Relaxed structures: P21/c Pt5Se4(001) on P6/mmm NbAu2(10-10)

2 cells of Pt5Se4(001) on 5 of NbAu2(10-10), with [010] along [1-210]; the film is strained by +3.5% and +0.3% in the plane and −1.7% along its normal. The learned potential PET-MAD placed the film on the substrate, for up to three pairs of terminations. DFT then relaxed up to 6 Å on each side of the interface, with the rest of the substrate held and the rest of the film rigid, and the same atoms of each slab alone.

The interface (30 Au, 15 Nb, 30 Pt and 24 Se atoms), relaxed in r2SCAN+rVV10:
99
Lattice="0 4.6504 0 -13.6675 0 0 0 0 40.32" pbc="T T F"
Au -12.29 0.001 6.891
Au -9.557 0.001 6.891
Au -6.823 0.001 6.891
Au -4.09 0.001 6.891
Au -1.356 0.001 6.891
Au -12.296 2.325 8.254
Au -9.562 2.325 8.254
Au -6.829 2.325 8.254
Au -4.096 2.325 8.254
Au -1.362 2.325 8.254
Nb -13.663 0.005 9.537
Nb -10.929 0.005 9.537
Nb -8.196 0.005 9.537
Nb -5.462 0.005 9.537
Nb -2.729 0.005 9.537
Au -12.302 2.326 10.928
Au -9.568 2.326 10.928
Au -6.835 2.326 10.928
Au -4.101 2.326 10.928
Au -1.368 2.326 10.928
Au -12.301 0 12.218
Au -9.567 0 12.218
Au -6.834 0 12.218
Au -4.1 0 12.218
Au -1.367 0 12.218
Nb -13.657 2.316 13.598
Nb -10.927 2.309 13.614
Nb -8.192 2.332 13.599
Nb -5.46 2.336 13.619
Nb -2.725 2.318 13.593
Au -6.824 0.036 14.924
Au -4.088 0.029 14.892
Au -12.29 4.615 14.877
Au -9.539 4.625 14.893
Au -1.365 4.633 14.862
Au -9.536 2.299 16.345
Au -1.341 2.302 16.275
Au -12.268 2.271 16.402
Au -4.099 2.369 16.381
Au -6.803 2.37 16.459
Nb -5.385 0.08 17.431
Nb -10.934 4.543 17.367
Nb -13.66 4.629 17.391
Nb -8.206 0.06 17.471
Nb -2.625 4.602 17.457
Pt -1.665 2.378 19.028
Pt -8.547 2.502 19.066
Se -3.803 1.035 19.449
Se -10.467 1.027 19.552
Se -6.539 3.875 19.602
Se -13.376 3.75 19.731
Pt -2.88 3.941 20.984
Pt -0.639 0.834 21.139
Pt -7.472 0.884 21.105
Pt -5.226 2.387 21.132
Pt -9.685 3.924 21.081
Pt -12 2.311 21.154
Se -4.28 0.624 22.619
Se -8.375 2.55 22.628
Se -1.572 2.564 22.584
Se -11.104 0.582 22.675
Pt -13.168 3.888 22.975
Pt -6.34 3.931 22.963
Pt -9.73 1.574 24.602
Pt -2.896 1.574 24.602
Se -11.766 2.95 24.909
Se -4.932 2.95 24.909
Se -7.693 0.218 24.979
Se -0.859 0.218 24.979
Pt -10.866 0.036 26.451
Pt -4.032 0.036 26.451
Pt -13.189 1.623 26.489
Pt -6.355 1.623 26.489
Pt -8.608 3.152 26.47
Pt -1.774 3.152 26.47
Se -9.523 1.441 27.96
Se -2.69 1.441 27.96
Se -12.283 3.36 28.034
Se -5.45 3.36 28.034
Pt -7.489 0.085 28.342
Pt -0.656 0.085 28.342
Pt -10.917 2.413 29.984
Pt -4.083 2.413 29.984
Se -12.923 1.009 30.306
Se -6.089 1.009 30.306
Se -8.854 3.753 30.299
Se -2.02 3.753 30.299
Pt -9.806 0.873 31.79
Pt -2.972 0.873 31.79
Pt -7.494 2.314 31.822
Pt -0.66 2.314 31.822
Pt -12.031 3.948 31.872
Pt -5.198 3.948 31.872
Se -10.673 2.536 33.388
Se -3.839 2.536 33.388
Se -13.482 0.648 33.486
Se -6.648 0.648 33.486
Pt -8.646 3.914 33.474
Pt -1.812 3.914 33.474

The strained slab of P21/c Pt5Se4(001) alone (30 Pt and 24 Se atoms), relaxed in r2SCAN+rVV10:
54
Lattice="0 4.6504 0 -13.6675 0 0 0 0 28" pbc="T T F"
Se -10.514 0.972 6.984
Se -3.68 0.972 6.984
Pt -8.534 2.361 6.963
Pt -1.7 2.361 6.963
Se -13.359 3.731 7.098
Se -6.526 3.731 7.098
Pt -11.976 2.323 8.599
Pt -5.142 2.323 8.599
Pt -9.673 3.938 8.645
Pt -2.84 3.938 8.645
Pt -7.397 0.752 8.678
Pt -0.564 0.752 8.678
Se -11.08 0.603 10.142
Se -4.247 0.603 10.142
Se -8.309 2.505 10.171
Se -1.476 2.505 10.171
Pt -13.085 3.851 10.486
Pt -6.251 3.851 10.486
Pt -9.69 1.534 12.134
Pt -2.856 1.534 12.134
Se -11.726 2.91 12.441
Se -4.892 2.91 12.441
Se -7.653 0.178 12.511
Se -0.819 0.178 12.511
Pt -13.149 1.583 14.022
Pt -6.315 1.583 14.022
Pt -8.568 3.112 14.002
Pt -1.734 3.112 14.002
Pt -10.826 4.646 13.983
Pt -3.992 4.646 13.983
Se -9.483 1.401 15.492
Se -2.65 1.401 15.492
Se -12.243 3.32 15.567
Se -5.41 3.32 15.567
Pt -7.449 0.045 15.874
Pt -0.616 0.045 15.874
Pt -10.877 2.373 17.517
Pt -4.043 2.373 17.517
Se -12.883 0.97 17.839
Se -6.049 0.97 17.839
Se -8.814 3.713 17.831
Se -1.98 3.713 17.831
Pt -9.766 0.834 19.323
Pt -2.932 0.834 19.323
Pt -7.454 2.274 19.354
Pt -0.62 2.274 19.354
Pt -11.991 3.908 19.405
Pt -5.158 3.908 19.405
Se -10.633 2.496 20.921
Se -3.799 2.496 20.921
Se -13.441 0.608 21.018
Se -6.608 0.608 21.018
Pt -8.606 3.874 21.007
Pt -1.772 3.874 21.007

The interface (30 Au, 15 Nb, 30 Pt and 24 Se atoms), relaxed in r2SCAN+rVV10:
99
Lattice="0 4.6504 0 -13.6675 0 0 0 0 40.32" pbc="T T F"
Au -12.296 2.32 6.841
Au -9.563 2.32 6.841
Au -6.829 2.32 6.841
Au -4.096 2.32 6.841
Au -1.362 2.32 6.841
Nb -10.933 4.649 8.214
Nb -8.2 4.649 8.214
Nb -5.466 4.649 8.214
Nb -2.733 4.649 8.214
Nb 0.001 4.649 8.214
Au -12.298 2.323 9.556
Au -9.564 2.323 9.556
Au -6.831 2.323 9.556
Au -4.097 2.323 9.556
Au -1.364 2.323 9.556
Au -12.3 4.649 10.875
Au -9.567 4.649 10.875
Au -6.833 4.649 10.875
Au -4.1 4.649 10.875
Au -1.366 4.649 10.875
Nb -10.934 2.325 12.211
Nb -8.2 2.325 12.211
Nb -5.467 2.325 12.211
Nb -2.733 2.325 12.211
Nb 0 2.325 12.211
Au -4.091 0.025 13.534
Au -6.847 4.622 13.547
Au -12.297 0.009 13.582
Au -9.584 0.009 13.554
Au -1.351 4.626 13.553
Au -12.298 2.337 14.925
Au -9.574 2.336 14.867
Au -1.365 2.297 14.882
Au -4.1 2.358 14.913
Au -6.845 2.288 14.954
Nb -5.458 4.64 16.047
Nb -8.238 0.007 16.19
Nb -2.728 0.009 16.185
Nb -0.05 0.033 16.227
Nb -10.872 4.572 16.349
Au -9.496 2.195 17.532
Au -4.181 1.875 17.628
Au -12.349 2.172 17.586
Au -1.461 2.577 17.555
Au -6.778 2.872 17.7
Pt -8.973 0.012 19.121
Pt -2.159 0.134 19.142
Se -11.053 3.424 19.495
Se -4.132 3.438 19.59
Se -7.033 1.366 19.719
Se -0.124 1.397 19.68
Pt -10.162 1.588 21.015
Pt -3.303 1.627 21.085
Pt -7.947 3.107 21.148
Pt -1.067 3.143 21.114
Pt -12.477 4.639 21.169
Pt -5.658 4.631 21.183
Se -8.874 0.195 22.595
Se -2.002 0.183 22.605
Se -11.563 2.878 22.649
Se -4.758 2.882 22.685
Pt -6.822 1.53 22.994
Pt -13.631 1.553 22.981
Pt -10.222 3.871 24.62
Pt -3.388 3.871 24.62
Se -12.257 0.597 24.927
Se -5.423 0.597 24.927
Se -8.184 2.516 24.997
Se -1.35 2.516 24.997
Pt -9.1 0.799 26.489
Pt -2.266 0.799 26.489
Pt -11.358 2.333 26.47
Pt -4.524 2.333 26.47
Pt -6.847 3.92 26.508
Pt -0.013 3.92 26.508
Se -10.015 3.739 27.979
Se -3.181 3.739 27.979
Se -12.775 1.008 28.053
Se -5.941 1.008 28.053
Pt -7.981 2.382 28.361
Pt -1.147 2.382 28.361
Pt -11.408 0.06 30.003
Pt -4.574 0.06 30.003
Se -9.345 1.401 30.317
Se -2.512 1.401 30.317
Se -13.414 3.307 30.325
Se -6.581 3.307 30.325
Pt -10.298 3.171 31.809
Pt -3.464 3.171 31.809
Pt -7.985 4.611 31.84
Pt -1.152 4.611 31.84
Pt -12.523 1.595 31.891
Pt -5.689 1.595 31.891
Se -11.165 0.183 33.407
Se -4.331 0.183 33.407
Pt -9.137 1.561 33.493
Pt -2.304 1.561 33.493
Se -7.139 2.945 33.505
Se -0.306 2.945 33.505
